Relaxed structures: GaAs0.0625Sb0.9375/In0.0625Al0.9375As on InP(001)

Each layer is strained to the substrate's lattice, and an alloy is one quasirandom cell.

A superlattice of the two layers (Al22As26Ga24In2Sb22), relaxed in r2SCAN:
96
Lattice="8.3226 0 0 0 8.3226 0 0 0 35.261" pbc="T T T"
Ga 0.083 0 0.836
Ga 0.007 4.161 0.755
Ga 4.155 4.161 0.806
Ga 4.079 0 0.851
As 2.077 0 2.315
Sb 6.246 0 2.339
Sb 2.068 4.161 2.346
Sb 6.255 4.161 2.34
Ga 2.076 1.978 3.807
Ga 2.076 6.344 3.806
Ga 6.246 2.079 3.9
Ga 6.246 6.244 3.9
Sb 0.022 2.062 5.435
Sb 4.14 2.063 5.428
Sb 0.022 6.261 5.435
Sb 4.14 6.259 5.428
Ga 0 0 7.021
Ga 4.162 0 7.02
Ga 0.018 4.161 6.996
Ga 4.144 4.161 6.995
Sb 2.079 0 8.585
Sb 6.245 0 8.584
Sb 2.08 4.161 8.589
Sb 6.243 4.161 8.584
Ga 2.077 2.078 10.155
Ga 6.247 2.064 10.172
Ga 2.077 6.245 10.155
Ga 6.247 6.258 10.172
Sb 4.148 2.05 11.73
Sb 4.148 6.273 11.73
Sb 0.015 2.06 11.751
Sb 0.015 6.262 11.751
Ga 4.163 4.161 13.237
Ga 8.321 4.161 13.29
Ga 0.092 0 13.38
Ga 4.074 0 13.37
Sb 2.106 4.161 14.818
Sb 6.216 4.161 14.832
As 2.088 0 14.853
Sb 6.239 0 14.867
Ga 2.106 2 16.316
Ga 2.106 6.322 16.316
Ga 6.215 2.092 16.418
Ga 6.215 6.231 16.418
Sb 0.026 2.153 17.891
Sb 0.026 6.17 17.891
Sb 4.133 2.059 17.986
Sb 4.133 6.264 17.986
Al 4.158 0 19.624
In 8.32 0 19.589
Al 0.026 4.161 19.578
Al 4.135 4.161 19.576
As 6.241 4.161 20.937
As 2.081 4.161 20.985
As 2.166 0 21.069
As 6.151 0 21.063
Al 2.093 2.094 22.377
Al 6.228 2.103 22.36
Al 2.093 6.229 22.377
Al 6.228 6.22 22.36
As 4.164 2.095 23.738
As 8.318 2.084 23.716
As 4.164 6.228 23.738
As 8.318 6.239 23.716
Al 4.164 0 25.089
Al 8.32 0 25.085
Al 4.162 4.161 25.09
Al 8.321 4.161 25.086
As 2.091 4.161 26.435
As 6.231 4.161 26.436
As 2.08 0 26.458
As 6.243 0 26.459
Al 2.096 2.097 27.809
Al 6.228 2.095 27.805
Al 2.096 6.226 27.809
Al 6.228 6.227 27.805
As 8.32 2.18 29.119
As 8.32 6.143 29.119
As 4.165 2.084 29.199
As 4.165 6.239 29.199
In 0 0 30.576
Al 4.163 0 30.569
Al 4.169 4.161 30.579
Al 8.315 4.161 30.579
As 2.083 4.161 31.937
As 2.184 0 32.023
As 6.14 0 32.03
As 6.241 4.161 31.978
Al 2.1 2.098 33.326
Al 2.1 6.225 33.326
Al 6.223 2.078 33.36
Al 6.223 6.244 33.36
As 0.018 2.062 34.673
As 4.143 2.083 34.718
As 4.143 6.239 34.718
As 0.018 6.26 34.673
